Relaxed surfaces of IrLiIn2 (Fm-3m)

Miller indices refer to the conventional cell with roughly a = 6.4 Å. A slab's termination, or an adsorbate's site, needn't be the most stable one. Unless it was free, the lattice is the bulk crystal's, which may come from another functional.

A (111) slab (16 In, 8 Ir and 8 Li atoms), relaxed in r2SCAN:
32
Lattice="4.5811 0 0 0 7.9347 0 0 0 29.3019" pbc="T T F"
Li 0 2.688 7.228
In 2.291 1.196 8.082
In 0 5.401 8.07
Ir 2.291 3.913 9.046
Ir 0 0.034 9.158
In 2.291 6.569 9.861
In 0 2.67 10.004
Li 2.291 1.27 10.888
Li 0 5.338 10.926
In 2.291 3.968 11.798
In 0 0.001 11.87
Ir 0 2.659 12.818
Ir 2.291 6.598 12.785
In 2.291 1.315 13.693
In 0 5.296 13.716
Li 2.291 3.951 14.608
Li 0 0.016 14.694
In 0 2.653 15.609
In 2.291 6.606 15.586
Ir 2.291 1.308 16.484
Ir 0 5.304 16.517
In 2.291 3.966 17.432
In 0 -0.001 17.504
Li 0 2.697 18.414
Li 2.291 6.564 18.376
In 2.291 1.297 19.298
In 0 5.334 19.441
Ir 2.291 3.933 20.144
Ir 0 0.054 20.256
In 0 2.771 21.22
In 2.291 6.501 21.232
Li 2.291 1.28 22.074

A (210) slab (16 In, 8 Ir and 8 Li atoms), relaxed in r2SCAN:
32
Lattice="6.4787 0 0 -3.2393 7.2434 0 0 0 25.9294" pbc="T T F"
Li 1.596 1.684 7.215
In 4.577 1.6 7.321
Ir 3.15 7.17 8.265
In 1.554 5.043 8.469
In -1.6 5.104 8.499
Li -0.014 2.782 9.244
Ir 3.243 2.961 9.265
In 1.736 0.733 10.014
In 4.794 0.724 10.238
Li 3.228 5.802 10.721
Ir 0.016 5.751 10.848
In 1.621 3.573 11.435
In 4.844 3.598 11.447
Ir 0.019 1.475 12.329
Li 3.197 1.473 12.403
In -1.64 6.524 12.93
In 1.64 6.514 13
Li 0.042 4.322 13.527
Ir 3.221 4.32 13.601
In 1.618 2.221 14.495
In 4.874 2.197 14.482
Ir 3.224 0.043 15.082
Li -3.228 7.236 15.208
In -1.555 5.071 15.692
In 1.504 5.062 15.916
Ir -0.004 2.833 16.664
Li 3.253 3.013 16.686
In 4.839 0.69 17.431
In 1.685 0.752 17.46
Ir 3.329 5.868 17.664
In -1.338 4.195 18.608
Li 1.643 4.111 18.715

A (110) slab (14 In, 7 Ir and 7 Li atoms), relaxed in r2SCAN:
28
Lattice="4.5811 0 0 0 6.4787 0 0 0 28.0834" pbc="T T F"
Li 0 3.239 6.852
In 2.291 1.537 7.072
In 2.291 4.942 7.072
Ir 0 0 7.349
In 0 1.66 9.444
In 0 4.819 9.444
Li 2.291 0 9.469
Ir 2.291 3.239 9.511
Ir 0 0 11.745
In 2.291 1.616 11.755
Li 0 3.239 11.759
In 2.291 4.863 11.755
Li 2.291 0 14.042
In 0 1.618 14.042
Ir 2.291 3.239 14.042
In 0 4.861 14.042
Ir 0 0 16.338
In 2.291 1.616 16.329
Li 0 3.239 16.324
In 2.291 4.863 16.329
Li 2.291 0 18.615
In 0 1.66 18.64
Ir 2.291 3.239 18.573
In 0 4.819 18.64
Ir 0 0 20.734
In 2.291 1.537 21.011
In 2.291 4.942 21.011
Li 0 3.239 21.231

A (331) slab (28 In, 14 Ir and 14 Li atoms), relaxed in r2SCAN:
56
Lattice="9.1623 0 0 2.2906 9.9843 0 0 0 24.7442" pbc="T T F"
Li 4.588 3.056 7.271
In 6.95 1.444 7.629
In 2.211 1.456 7.632
Li 6.88 6.485 7.746
Li 2.279 6.728 7.909
Ir 4.584 0.011 8.157
In 4.635 8.375 8.214
Ir 2.289 9.861 8.199
In 9.11 8.346 8.254
In 9.173 5.124 8.782
In 4.573 5.317 8.95
Ir 6.826 3.689 9.348
Ir 2.34 3.69 9.368
In 9.162 2.16 9.67
In 4.583 2.096 9.85
Li 2.248 0.421 10.234
Li 6.917 0.399 10.237
In 2.298 8.813 10.603
In 6.864 8.841 10.559
In 2.262 5.806 11.093
In 6.905 5.816 11.068
Ir 4.587 7.328 11.073
Ir 9.159 7.372 11.106
Li 4.589 4.346 11.587
Li 9.156 4.295 11.591
In 2.283 2.636 11.914
In 6.876 2.622 11.895
Ir 9.166 1.072 12.317
Ir 4.577 1.03 12.427
In 4.589 9.45 12.83
In 9.158 9.465 12.849
Li 2.283 7.741 13.157
Li 6.878 7.792 13.153
Ir 6.875 4.714 13.638
Ir 2.285 4.758 13.671
In 4.61 6.28 13.651
In 9.129 6.27 13.676
In 4.573 3.273 14.142
In 9.17 3.245 14.186
Li 2.333 1.681 14.51
Li 6.826 1.703 14.507
In 9.16 0.006 14.894
In 6.872 9.926 15.075
Ir 4.532 8.396 15.377
Ir 9.208 8.397 15.396
In 2.299 6.77 15.795
In 6.861 6.962 15.962
Ir 4.582 2.225 16.545
In 2.237 3.711 16.53
In 6.924 3.74 16.49
Ir 9.16 2.091 16.587
Li 4.592 5.358 16.835
Li 9.154 5.601 16.998
In 2.37 0.646 17.112
In 6.793 0.658 17.115
Li 2.284 9.03 17.474

A (221) slab (20 In, 10 Ir and 10 Li atoms), relaxed in r2SCAN:
40
Lattice="4.5811 0 0 0 13.7434 0 0 0 25.1378" pbc="T T F"
In 2.291 1.472 7.352
Li 2.291 6.851 7.7
Li 0 10.385 7.925
Ir 0 13.692 8.01
In 0 5.196 8.212
In 2.291 12.169 8.196
Ir 2.291 3.813 8.946
In 2.291 9.208 9.224
In 0 2.29 9.306
Ir 0 7.617 9.707
Li 2.291 0.651 10.045
In 2.291 6.171 10.378
In 0 12.866 10.509
Li 0 4.558 10.922
Ir 2.291 11.439 11.173
In 0 9.906 11.267
In 2.291 3.015 11.537
Li 2.291 8.573 12.02
Ir 0 1.501 12.076
In 0 6.908 12.415
In 2.291 13.708 12.723
Ir 2.291 5.37 13.062
Li 0 12.043 13.118
In 0 3.857 13.601
In 2.291 10.71 13.871
Ir 0 9.176 13.965
Li 2.291 2.314 14.215
In 2.291 7.75 14.628
In 0 0.701 14.76
Li 0 6.221 15.093
Ir 2.291 12.998 15.431
In 2.291 4.582 15.832
In 0 11.407 15.914
Ir 0 3.059 16.192
In 2.291 1.675 16.926
In 0 8.446 16.942
Ir 2.291 6.923 17.127
Li 2.291 10.23 17.213
Li 0 0.02 17.438
In 0 5.4 17.786

A (221) slab (20 In, 10 Ir and 10 Li atoms), relaxed in r2SCAN with the first 16 atoms held:
40
Lattice="4.5811 0 0 0 13.7434 0 0 0 25.6777" pbc="T T F"
In 2.291 6.108 10.949
In 0 12.98 10.949
Li 0 4.581 11.489
Ir 2.291 11.453 11.489
In 2.291 3.054 12.029
In 0 9.926 12.029
Ir 0 1.527 12.569
Li 2.291 8.399 12.569
In 2.291 0 13.109
In 0 6.872 13.109
Ir 2.291 5.345 13.649
Li 0 12.216 13.649
In 0 3.818 14.189
In 2.291 10.689 14.189
Li 2.291 2.291 14.728
Ir 0 9.162 14.728
Li 0 3.046 7.223
In 2.291 1.481 7.729
Li 2.291 6.86 8.251
Ir 0 0.094 8.437
In 2.291 12.299 8.654
In 0 5.349 8.823
Li 0 10.641 9.1
Ir 2.291 3.838 9.343
In 0 2.343 9.905
In 2.291 9.143 9.867
Ir 0 7.633 10.426
Li 2.291 0.762 10.45
In 2.291 7.681 15.237
In 0 0.701 15.372
Li 0 6.131 15.749
Ir 2.291 12.951 15.719
In 2.291 4.52 16.439
In 0 11.565 16.446
Ir 0 3.042 16.751
Li 2.291 9.996 17.115
In 2.291 1.483 17.407
In 0 8.344 17.58
Ir 2.291 6.847 17.753
In 0 5.326 18.422

A (111) slab (8 In, 4 Ir and 4 Li atoms), relaxed in r2SCAN with the first 6 atoms held:
16
Lattice="4.5811 0 0 -2.2906 3.9674 0 0 0 28.3668" pbc="T T F"
In 0 0 11.846
Ir 0 2.645 12.781
In 2.291 1.322 13.716
Li 0 0 14.651
In 0 2.645 15.586
Ir 2.291 1.322 16.521
Li 0 2.645 7.207
In 2.291 1.322 8.14
Ir 0 0 9.051
In 0 2.645 9.993
Li 2.291 1.322 10.941
In 0 0 17.445
Li 0 2.645 18.381
In 2.291 1.322 19.431
Ir 0 0 20.141
In 0 2.645 21.214

A (331) slab (14 In, 7 Ir and 7 Li atoms), relaxed in r2SCAN with the first 10 atoms held:
28
Lattice="4.5811 0 0 2.2906 9.9843 0 0 0 24.3726" pbc="T T F"
Ir 4.581 7.357 10.514
In 2.291 5.78 10.886
Li 4.581 4.204 11.257
In 2.291 2.627 11.629
Ir 4.581 1.051 12.001
In 4.581 9.459 12.372
Li 2.291 7.882 12.744
In 4.581 6.306 13.115
Ir 2.291 4.729 13.487
In 4.581 3.153 13.858
In 2.289 1.611 7.26
In 4.581 8.49 7.754
Ir 2.289 9.979 7.782
Li 2.29 6.787 8.054
In 4.58 5.15 8.536
Ir 2.292 3.714 9.126
In 4.583 2.164 9.346
Li 2.291 0.493 9.821
In 2.29 8.873 10.176
Li 2.29 1.584 14.182
In 2.288 9.924 14.564
Ir 4.579 8.371 14.957
In 2.291 6.822 15.375
Li 4.581 5.261 15.973
In 2.29 3.573 16.226
Ir 4.582 2.026 16.256
In 2.292 0.573 16.799
Li 2.291 8.941 17.187
